Relaxed point defects in HgCd2O3 (R-3m)

Each is one defect in a periodic cell, named by the atoms that it adds and removes. Nearby atoms may have rearranged, and its site needn't be the most stable one. Unless it was free, the lattice is the bulk crystal's, which may come from another functional.

One interstitial Ag atom (AgCd16Hg8O24), relaxed in r2SCAN with the lattice free:
49
Lattice="-0.3319 2.0263 -9.0258 7.1762 4.0518 9.2793 6.4641 -3.9955 -8.7595" pbc="T T T"
O 6.474 -1.407 -16.277
Cd 8.093 -0.869 -14.663
Cd 4.638 -0.848 -14.719
Cd 6.277 -1.858 -12.063
O 4.527 -1.001 -10.849
O 7.928 -0.968 -10.688
Hg 6.619 -3.597 -9.261
Hg 4.737 -0.958 -8.857
Hg 3.081 1.986 -8.917
Hg 6.508 1.999 -8.76
Hg 8.197 -0.887 -8.7
Hg 9.936 2.056 -8.656
O 3.36 2.03 -6.952
O 4.963 -0.913 -6.873
O 6.771 2.037 -6.784
O 8.465 -0.864 -6.719
O 10.21 2.055 -6.673
Cd 3.275 0.062 -5.728
Cd 6.682 0.044 -5.619
Cd 5.008 2.977 -5.644
Cd 8.445 2.981 -5.518
Cd 10.098 0.04 -5.419
O 1.612 1.239 -4.585
O 6.645 -1.953 -4.324
O 4.954 0.966 -4.331
O 11.842 1.111 -4.246
O 6.68 3.857 -4.191
O 8.403 1.018 -4.145
O 10.066 4.025 -4.088
Cd 3.165 1.961 -3.087
Cd 4.903 -1.006 -2.991
Cd 8.333 -1.012 -2.859
Cd 6.643 1.905 -2.893
Cd 10.075 1.977 -2.773
O 3.118 -0.034 -1.867
O 4.837 2.905 -1.897
O 6.571 -0.062 -1.713
O 10.036 -0.007 -1.615
O 8.279 2.889 -1.515
Hg 4.989 2.788 0.072
Hg 8.477 2.99 0.476
Ag 6.148 4.788 1.776
O 5.266 2.867 2.063
O 8.734 3.025 2.462
Cd 7.25 3.86 3.989
O 3.628 2.041 4.612
Cd 5.221 2.889 6.05
Cd 8.774 2.755 6.314
O 7.011 4.054 6.848

One interstitial O atom (Cd16Hg8O25), relaxed in r2SCAN with the lattice free:
49
Lattice="-0.0125 1.6674 -8.8983 6.8766 4.3257 9.1297 6.8521 -4.327 -9.1106" pbc="T T T"
O 6.821 -2.457 -16.042
Cd 5.137 -1.306 -14.933
Cd 8.524 -1.501 -14.799
Cd 6.941 -2.471 -12.082
O 8.641 -1.561 -10.963
O 5.13 -1.538 -10.922
Hg 8.573 -1.353 -9
Hg 5.141 -1.244 -8.981
Hg 3.393 1.645 -8.897
Hg 6.888 1.643 -8.893
Hg 10.318 1.643 -8.887
O 8.505 -1.146 -7.037
O 5.151 -0.98 -7.022
O 3.405 1.906 -6.929
O 6.897 1.904 -6.925
O 10.331 1.868 -6.915
Cd 10.205 -0.236 -5.917
Cd 3.424 -0.1 -5.789
Cd 6.875 -0.1 -5.784
Cd 5.15 2.84 -5.701
Cd 8.626 2.826 -5.678
O 12.014 0.124 -4.672
O 3.395 -2.089 -4.551
O 6.899 -2.089 -4.546
O 1.658 0.812 -4.451
O 5.148 0.811 -4.445
O 8.638 0.809 -4.44
O 3.395 3.71 -4.344
O 6.899 3.708 -4.341
O 12.009 1.497 -4.197
Cd 5.144 -1.22 -3.19
Cd 8.622 -1.206 -3.203
Cd 3.42 1.721 -3.106
Cd 6.87 1.722 -3.101
Cd 10.199 1.855 -2.956
O 3.397 -0.284 -1.967
O 6.889 -0.284 -1.963
O 10.323 -0.249 -1.96
O 5.143 2.601 -1.866
O 8.496 2.766 -1.843
Hg 5.153 2.865 0.093
Hg 8.585 2.974 0.119
Hg 6.838 5.97 0.227
O 5.164 3.159 2.034
O 8.675 3.181 2.081
Cd 6.972 4.091 3.196
Cd 8.544 3.121 5.916
Cd 5.156 2.925 6.042
O 6.839 4.078 7.153

One interstitial N atom (Cd26Hg13NO39, net moment 1 μB), relaxed in r2SCAN with the lattice free:
79
Lattice="6.8173 -2.6999 9.0984 1.6992 -6.1541 -8.3667 -0.0062 2.1899 -26.8021" pbc="T T T"
O 1.685 -2.32 -30.919
Cd 1.69 -4.089 -29.53
O 3.376 -3.152 -28.247
Hg -0.004 2.184 -26.805
Hg 1.688 -0.784 -26.562
Hg 3.408 -3.686 -26.315
O 1.684 -1.335 -24.644
O 3.401 -4.296 -24.4
O 6.811 -4.263 -24.392
Cd 3.397 -0.267 -23.539
Cd 1.695 -3.238 -23.297
Cd 5.1 -3.216 -23.282
Cd 6.786 -6.151 -23.063
O 1.724 0.823 -22.303
O 3.426 -2.154 -22.04
O 5.113 -5.065 -21.762
O 1.694 -5.022 -21.711
Cd 1.774 -1.103 -20.865
Cd 5.106 -1.05 -20.754
Cd 3.399 -3.992 -20.481
Cd 6.791 -3.963 -20.517
O 3.358 -0.003 -19.656
O 1.698 -2.881 -19.373
O 5.088 -2.915 -19.371
O 6.797 -5.837 -19.178
Hg 3.343 -0.521 -17.727
Hg 1.692 -3.453 -17.459
Hg 5.097 -3.467 -17.453
Hg 6.784 -6.373 -17.239
O 3.366 -1.05 -15.801
O 6.821 -1.044 -15.786
O 1.708 -4.04 -15.551
O 5.096 -4.002 -15.532
O 6.81 -6.987 -15.321
Cd 1.747 0.007 -14.529
Cd 3.378 -2.939 -14.431
Cd 6.81 -2.939 -14.427
Cd 5.118 -5.915 -14.207
O 5.092 -1.863 -13.205
O 1.764 -1.91 -13.049
O 3.378 -4.858 -12.942
O 6.811 -4.813 -12.923
Cd 3.428 -0.803 -11.871
Cd 5.03 -3.801 -11.769
Cd 1.714 -3.748 -11.617
Cd 6.82 -6.662 -11.393
O 6.811 -2.611 -10.892
O 1.697 0.27 -10.77
O 3.475 -2.707 -10.522
O 1.694 -5.636 -10.292
O 5.102 -5.611 -10.312
N 6.792 -2.083 -9.703
Hg 1.703 -0.273 -8.854
Hg 3.478 -3.22 -8.595
Hg 5.119 -6.164 -8.392
Hg 6.814 -3.271 -8.094
O 1.709 -0.823 -6.939
O 3.443 -3.738 -6.669
O 5.114 -6.732 -6.48
O 6.823 -3.872 -6.203
Cd 1.706 -2.688 -5.575
Cd 5.074 -2.686 -5.43
Cd 3.441 -5.636 -5.348
Cd 6.815 -5.781 -5.196
O 3.4 -1.594 -4.291
O 5.049 -4.593 -3.967
O 6.808 -7.558 -3.793
Cd 1.696 -0.546 -3.054
Cd 3.41 -3.461 -2.771
Cd 6.813 -3.508 -2.791
Cd 5.075 -6.443 -2.533
O 1.697 -2.412 -1.674
O 5.132 -2.396 -1.66
O 6.809 -5.394 -1.426
Hg 5.122 -2.955 0.254
Hg 6.809 -5.923 0.492
O 5.117 -3.506 2.172
Cd 6.823 -2.47 3.29
O 6.811 -4.319 4.794

One interstitial Co atom (Cd26CoHg13O39, net moment 2.3 μB), relaxed in r2SCAN with the lattice free:
79
Lattice="-5.1424 -4.9457 9.0281 -6.8527 1.9779 -9.0256 0.005 -0.0027 -27.0819" pbc="T T T"
O -6.803 1.921 -34.214
O -5.151 0.979 -31.63
O -6.875 -0.011 -29.078
O -3.431 -0.02 -29.079
Hg -6.875 -0.023 -27.087
Hg -3.423 -0.011 -27.088
O -6.872 -0.028 -25.097
O -3.422 -0.004 -25.098
Cd -6.877 -1.977 -23.901
Cd -3.477 -1.985 -23.928
Cd -5.153 0.98 -23.915
Cd -10.29 -1.85 -23.726
O -5.149 -0.985 -22.574
O -1.753 -0.978 -22.552
O -6.856 1.959 -22.573
O -8.548 -0.985 -22.55
Cd -5.151 -2.935 -21.265
Cd -8.565 -2.976 -21.191
Cd -6.859 0.005 -21.215
Cd -3.455 -0.01 -21.216
Cd -0.021 0.002 -21.193
O -10.288 -1.978 -20.05
O -6.861 -1.972 -20.043
O -3.451 -1.992 -20.018
O -5.152 0.98 -20.04
Hg -10.301 -1.974 -18.059
Hg -6.854 -2.002 -18.058
Hg -5.154 0.98 -18.058
Hg -3.441 -2.003 -18.031
O -10.31 -1.974 -16.069
O -6.848 -2.03 -16.072
O -5.155 0.981 -16.076
O -3.43 -1.991 -16.044
Cd -6.873 -3.981 -14.874
Cd -8.566 -1.032 -14.9
Cd -5.165 -0.991 -14.891
Cd -1.706 -0.967 -14.901
O -5.196 -3.001 -13.555
O -6.891 -0.009 -13.579
O -3.429 -0.028 -13.58
O -8.596 -2.98 -13.546
Cd -5.154 0.981 -12.283
Cd -10.286 -2.001 -12.187
Cd -6.905 -2.007 -12.237
Cd -3.408 -1.962 -12.196
O -5.172 -1.028 -11.163
O -6.883 -3.97 -11.016
O -8.571 -1.007 -10.989
O -1.723 -0.985 -10.991
Hg -5.16 -1.061 -9.178
Hg -6.863 -3.947 -9.031
Hg -8.569 -0.99 -9.003
Hg -1.742 -0.989 -9.004
Co -5.156 0.982 -7.335
O -5.147 -0.92 -7.132
O -6.844 -3.925 -7.045
O -8.586 -0.984 -7.015
O -1.739 -1.005 -7.017
Cd -8.584 -2.988 -5.863
Cd -0.005 -0.002 -5.865
Cd -5.141 -2.972 -5.847
Cd -6.992 -0.074 -5.673
Cd -3.325 -0.08 -5.672
O -10.286 -1.966 -4.551
O -6.828 -2.009 -4.527
O -3.447 -2.021 -4.497
Cd -6.834 -3.988 -3.209
Cd -8.621 -0.982 -3.168
Cd -1.723 -1.038 -3.169
Cd -5.162 -1.011 -3.137
O -8.548 -2.976 -2.135
O -5.144 -2.988 -1.989
Hg -8.527 -2.947 -0.15
Hg -5.176 -2.98 -0.004
O -8.657 -3.005 1.896
O -5.206 -2.972 1.982
O -6.873 -3.916 4.5
O -5.174 -4.924 6.89
Hg -5.213 -4.917 8.876

One interstitial B atom (BCd26Hg13O39), relaxed in r2SCAN with the lattice free:
79
Lattice="-5.1002 -4.9855 8.8719 -6.8882 1.9844 -8.9283 -0.0953 -0.1278 -26.7403" pbc="T T T"
O -5.274 0.892 -31.169
O -7.417 -0.163 -28.831
O -3.676 -0.068 -28.66
Hg -7.085 -0.089 -26.836
Hg -3.54 -0.097 -26.669
O -6.827 -0.133 -24.879
O -8.647 -3.067 -24.797
O -3.419 -0.087 -24.664
Cd -6.913 -2.092 -23.656
Cd -10.338 -2.035 -23.704
Cd -5.214 0.95 -23.677
Cd -3.505 -2.136 -23.573
O -8.642 -1.058 -22.393
O -5.169 -1.099 -22.297
O -6.818 1.879 -22.293
O -1.779 -1.527 -21.879
Cd -3.713 0.133 -21.076
Cd -8.583 -3.079 -21.003
Cd -5.173 -3.13 -21.018
Cd -6.933 -0.097 -21.033
B -1.777 -1.408 -20.4
O -1.765 -0.047 -19.981
O -6.803 -2.086 -19.879
O -3.05 -2.117 -19.908
O -10.242 -1.994 -19.863
O -5.299 1.029 -19.825
Hg -10.287 -2.035 -17.88
Hg -6.845 -2.006 -17.897
Hg -3.331 -2.037 -17.906
Hg -5.225 -5.088 -17.78
Hg -5.188 0.997 -17.848
O -10.226 -2.052 -15.902
O -3.53 -2.051 -15.945
O -6.896 -1.923 -15.92
O -5.175 0.998 -15.869
O -5.231 -5.079 -15.776
Cd -6.884 -3.871 -14.78
Cd -1.711 -1.071 -14.79
Cd -5.18 -0.978 -14.723
Cd -8.617 -0.946 -14.72
O -8.519 -2.967 -13.384
O -5.22 -2.978 -13.43
O -6.95 -0.023 -13.38
O -3.473 -0.024 -13.419
Cd -4.952 -4.84 -12.201
Cd -3.442 -1.981 -12.123
Cd -10.38 -1.933 -12.101
Cd -5.277 0.873 -12.078
Cd -6.984 -1.961 -12.002
O -5.197 -1.103 -10.956
O -1.717 -1.106 -10.925
O -8.736 -0.882 -10.904
Hg -7.046 -3.396 -9.179
Hg -5.161 -1.018 -8.956
Hg -1.724 -1.025 -8.947
Hg -8.666 -0.909 -8.89
O -6.708 -4.176 -7.006
O -5.122 -0.951 -6.967
O -1.73 -0.952 -6.968
O -8.583 -0.97 -6.871
Cd -8.407 -3.144 -6.064
Cd -5.119 -3.05 -5.925
Cd -6.837 -0.019 -5.761
Cd -3.441 0.029 -5.793
O -6.74 -2.097 -4.555
O -10.441 -2.081 -4.502
O -3.456 -1.974 -4.503
Cd -8.573 -1.659 -3.413
Cd -6.779 -4.151 -3.251
Cd -5.179 -0.988 -3.205
Cd -1.781 -0.925 -3.115
O -8.576 -3.34 -1.994
O -5.258 -2.926 -2.021
Hg -8.572 -3.107 -0.03
Hg -5.173 -2.943 -0.038
O -5.11 -2.967 1.945
Cd -5.128 -4.991 3.064
O -6.866 -3.966 4.433
O -5.107 -4.941 6.97

One interstitial F atom (Cd26FHg13O39), relaxed in r2SCAN with the lattice free:
79
Lattice="6.8664 -1.9816 8.9046 1.7155 -6.9369 -8.9042 -0.0026 -0.0006 -26.7135" pbc="T T T"
O 1.797 -6.876 -33.605
O 1.711 -4.952 -31.129
O 3.407 -5.931 -28.647
O 1.71 -2.977 -28.644
Hg 3.413 -5.926 -26.667
Hg 1.714 -2.966 -26.67
O 6.835 -5.959 -24.693
O 3.423 -5.925 -24.687
O 1.735 -2.967 -24.693
Cd 6.847 -7.967 -23.617
Cd 1.715 -4.95 -23.541
Cd 5.142 -4.953 -23.49
Cd 3.452 -2.005 -23.49
O 5.149 -6.99 -22.254
O 1.684 -0.992 -22.254
O 3.448 -3.976 -22.183
Cd 3.423 -5.991 -20.913
Cd 6.885 -5.995 -20.926
Cd 1.678 -2.993 -20.926
Cd 0.007 -0.027 -20.936
Cd 5.148 -2.991 -20.629
O 6.889 -7.987 -19.765
O 5.159 -5.167 -19.785
O 3.257 -1.912 -19.785
O 1.729 -4.976 -19.739
F 5.149 -2.991 -18.098
Hg 6.891 -7.978 -17.786
Hg 5.17 -5.269 -17.785
Hg 1.738 -4.984 -17.765
Hg 3.164 -1.87 -17.785
O 6.89 -7.962 -15.805
O 5.176 -5.083 -15.796
O 1.727 -5.001 -15.789
O 3.323 -1.968 -15.796
Cd 3.459 -3.986 -14.713
Cd 6.856 -3.956 -14.713
Cd 5.152 -6.992 -14.64
Cd 1.682 -0.993 -14.64
O 5.149 -2.991 -13.395
O 6.886 -5.971 -13.32
O 3.463 -5.945 -13.349
O 1.7 -3.005 -13.32
Cd 6.881 -7.944 -11.988
Cd 5.138 -4.975 -12.031
Cd 1.733 -4.939 -12.022
Cd 3.437 -1.988 -12.031
O 1.879 -6.847 -10.881
O 6.817 -3.982 -10.861
O 3.457 -3.94 -10.861
O 5.189 -6.95 -10.838
O 1.7 -1.045 -10.838
Hg 5.191 -6.958 -8.858
Hg 1.963 -6.787 -8.881
Hg 6.825 -3.988 -8.882
Hg 3.449 -3.943 -8.882
Hg 1.693 -1.043 -8.859
O 5.189 -6.966 -6.878
O 3.436 -3.952 -6.901
O 6.84 -3.994 -6.901
O 1.688 -1.036 -6.879
Cd 6.886 -5.974 -5.732
Cd 3.464 -5.942 -5.736
Cd 1.698 -3.002 -5.732
Cd 5.15 -2.99 -5.739
O 6.864 -7.962 -4.374
O 5.146 -4.964 -4.41
O 3.442 -2 -4.41
O 6.861 -2.007 -4.41
Cd 5.131 -6.933 -3.104
Cd 3.425 -3.969 -3.084
Cd 6.86 -3.995 -3.084
Cd 1.745 -1.003 -3.105
O 6.857 -5.974 -1.93
O 5.15 -2.99 -1.926
Hg 6.846 -5.977 0.044
Hg 5.15 -2.99 0.053
O 5.151 -2.99 2.027
Cd 6.853 -2.014 3.224
O 6.854 -3.971 4.53
